Relaxed crystal structures

BeAlB (F-43m), relaxed in r2SCAN+rVV10:
{"group": "F-43m", "cell": {"a": 4.946}, "sites": [["B", "4a", 0, 0, 0], ["Al", "4c", 0.25, 0.25, 0.25], ["Be", "4d", 0.75, 0.75, 0.75]]}

Al5C3N (P63/mmc), relaxed in r2SCAN+rVV10:
{"group": "P6_3/mmc", "cell": {"a": 3.325, "c": 20.783}, "sites": [["Al", "2c", "1/3", "2/3", 0.25], ["Al", "4e", 0, 0, 0.1541], ["Al", "4f", "1/3", "2/3", 0.0479], ["C", "2a", 0, 0, 0], ["C", "4f", "1/3", "2/3", 0.1401], ["N", "2b", 0, 0, 0.25]]}

AlSi3C3N (R3m), relaxed in r2SCAN+rVV10:
{"group": "R3m", "cell": {"a": 3.078, "c": 30.242}, "sites": [["Al", "3a", 0, 0, 0], ["C", "3a", 0, 0, 0.0648], ["Si", "3a", 0, 0, 0.2509], ["N", "3a", 0, 0, 0.3097], ["Si", "3a", 0, 0, 0.5011], ["C", "3a", 0, 0, 0.5643], ["Si", "3a", 0, 0, 0.7513], ["C", "3a", 0, 0, 0.8145]]}

AlSi2C2N (P3m1), relaxed in r2SCAN+rVV10:
{"group": "P3m1", "cell": {"a": 3.079, "c": 15.131}, "sites": [["Al", "1a", 0, 0, 0], ["N", "1a", 0, 0, 0.1212], ["Al", "1b", "1/3", "2/3", 0.168], ["C", "1b", "1/3", "2/3", 0.2982], ["Si", "1c", "2/3", "1/3", 0.3372], ["C", "1c", "2/3", "1/3", 0.464], ["Si", "1a", 0, 0, 0.5035], ["C", "1a", 0, 0, 0.6302], ["Si", "1b", "1/3", "2/3", 0.6696], ["C", "1b", "1/3", "2/3", 0.7965], ["Si", "1c", "2/3", "1/3", 0.8357], ["N", "1c", "2/3", "1/3", 0.9539]]}

Al2Si5C5N2 (R3m), relaxed in r2SCAN+rVV10:
{"group": "R3m", "cell": {"a": 3.079, "c": 52.942}, "sites": [["Al", "3a", 0, 0, 0], ["N", "3a", 0, 0, 0.0345], ["Si", "3a", 0, 0, 0.1439], ["C", "3a", 0, 0, 0.1801], ["Si", "3a", 0, 0, 0.2863], ["N", "3a", 0, 0, 0.32], ["Si", "3a", 0, 0, 0.4297], ["C", "3a", 0, 0, 0.4659], ["Si", "3a", 0, 0, 0.5722], ["C", "3a", 0, 0, 0.6084], ["Al", "3a", 0, 0, 0.7147], ["C", "3a", 0, 0, 0.7518], ["Si", "3a", 0, 0, 0.8581], ["C", "3a", 0, 0, 0.8942]]}

AlSi4C4N (R3m), relaxed in r2SCAN+rVV10:
{"group": "R3m", "cell": {"a": 3.078, "c": 75.578}, "sites": [["Al", "3a", 0, 0, 0], ["N", "3a", 0, 0, 0.0241], ["Si", "3a", 0, 0, 0.1008], ["C", "3a", 0, 0, 0.126], ["Si", "3a", 0, 0, 0.2006], ["C", "3a", 0, 0, 0.2258], ["Si", "3a", 0, 0, 0.3004], ["N", "3a", 0, 0, 0.3239], ["Si", "3a", 0, 0, 0.4009], ["C", "3a", 0, 0, 0.4261], ["Si", "3a", 0, 0, 0.5007], ["C", "3a", 0, 0, 0.5259], ["Si", "3a", 0, 0, 0.6005], ["C", "3a", 0, 0, 0.6257], ["Al", "3a", 0, 0, 0.7004], ["C", "3a", 0, 0, 0.7263], ["Si", "3a", 0, 0, 0.8008], ["C", "3a", 0, 0, 0.826], ["Si", "3a", 0, 0, 0.9005], ["C", "3a", 0, 0, 0.9257]]}

AlSi4C4N (Pmc21), relaxed in r2SCAN+rVV10:
{"group": "Pmc2_1", "cell": {"a": 3.076, "b": 26.655, "c": 5.038}, "sites": [["Al", "2b", 0.5, 0.0347, 0.5075], ["N", "2b", 0.5, 0.0316, 0.8842], ["Al", "2a", 0, 0.0669, 0], ["N", "2a", 0, 0.0695, 0.3839], ["Si", "2a", 0, 0.1344, 0.4919], ["C", "2a", 0, 0.1356, 0.8609], ["Si", "2b", 0.5, 0.1677, -0.0159], ["C", "2b", 0.5, 0.1663, 0.3615], ["Si", "2b", 0.5, 0.2336, 0.4875], ["C", "2b", 0.5, 0.2345, 0.8631], ["Si", "2a", 0, 0.2674, -0.0136], ["C", "2a", 0, 0.2667, 0.3627], ["Si", "2a", 0, 0.3335, 0.4872], ["C", "2a", 0, 0.3339, 0.863], ["Si", "2b", 0.5, 0.3671, -0.0131], ["C", "2b", 0.5, 0.3667, 0.3629], ["Si", "2b", 0.5, 0.4334, 0.4871], ["C", "2b", 0.5, 0.4336, 0.863], ["Si", "2a", 0, 0.4668, -0.0129], ["C", "2a", 0, 0.4666, 0.363]]}

AlSi4C4N (Pmn21), no spin, relaxed in r2SCAN+rVV10:
{"group": "Pmn2_1", "cell": {"a": 3.078, "b": 15.38, "c": 4.363}, "sites": [["Al", "2a", 0, 0.0506, 0], ["Si", "2a", 0, 0.2502, 0.0271], ["Si", "2a", 0, 0.4502, 0.0267], ["Si", "2a", 0, 0.6502, 0.0265], ["Si", "2a", 0, 0.8488, 0.017], ["C", "2a", 0, 0.1513, 0.2779], ["C", "2a", 0, 0.3504, 0.2764], ["C", "2a", 0, 0.5502, 0.2768], ["C", "2a", 0, 0.7508, 0.277], ["N", "2a", 0, 0.9474, 0.2414]]}

AlSi4C4N (Pmn21), relaxed in r2SCAN+rVV10:
{"group": "Pmn2_1", "cell": {"a": 3.079, "b": 30.778, "c": 4.358}, "sites": [["Al", "2a", 0, 0.0254, -0.0109], ["Al", "2a", 0, 0.9244, 0], ["N", "2a", 0, 0.0761, 0.2406], ["N", "2a", 0, 0.9756, 0.2398], ["Si", "2a", 0, 0.1256, 0.0166], ["Si", "2a", 0, 0.225, 0.0262], ["Si", "2a", 0, 0.325, 0.0263], ["Si", "2a", 0, 0.425, 0.0263], ["Si", "2a", 0, 0.525, 0.0263], ["Si", "2a", 0, 0.6249, 0.0263], ["Si", "2a", 0, 0.7248, 0.0265], ["Si", "2a", 0, 0.8248, 0.027], ["C", "2a", 0, 0.1746, 0.2769], ["C", "2a", 0, 0.275, 0.2765], ["C", "2a", 0, 0.375, 0.2764], ["C", "2a", 0, 0.475, 0.2764], ["C", "2a", 0, 0.575, 0.2764], ["C", "2a", 0, 0.6749, 0.2764], ["C", "2a", 0, 0.7747, 0.2761], ["C", "2a", 0, 0.8741, 0.2776]]}
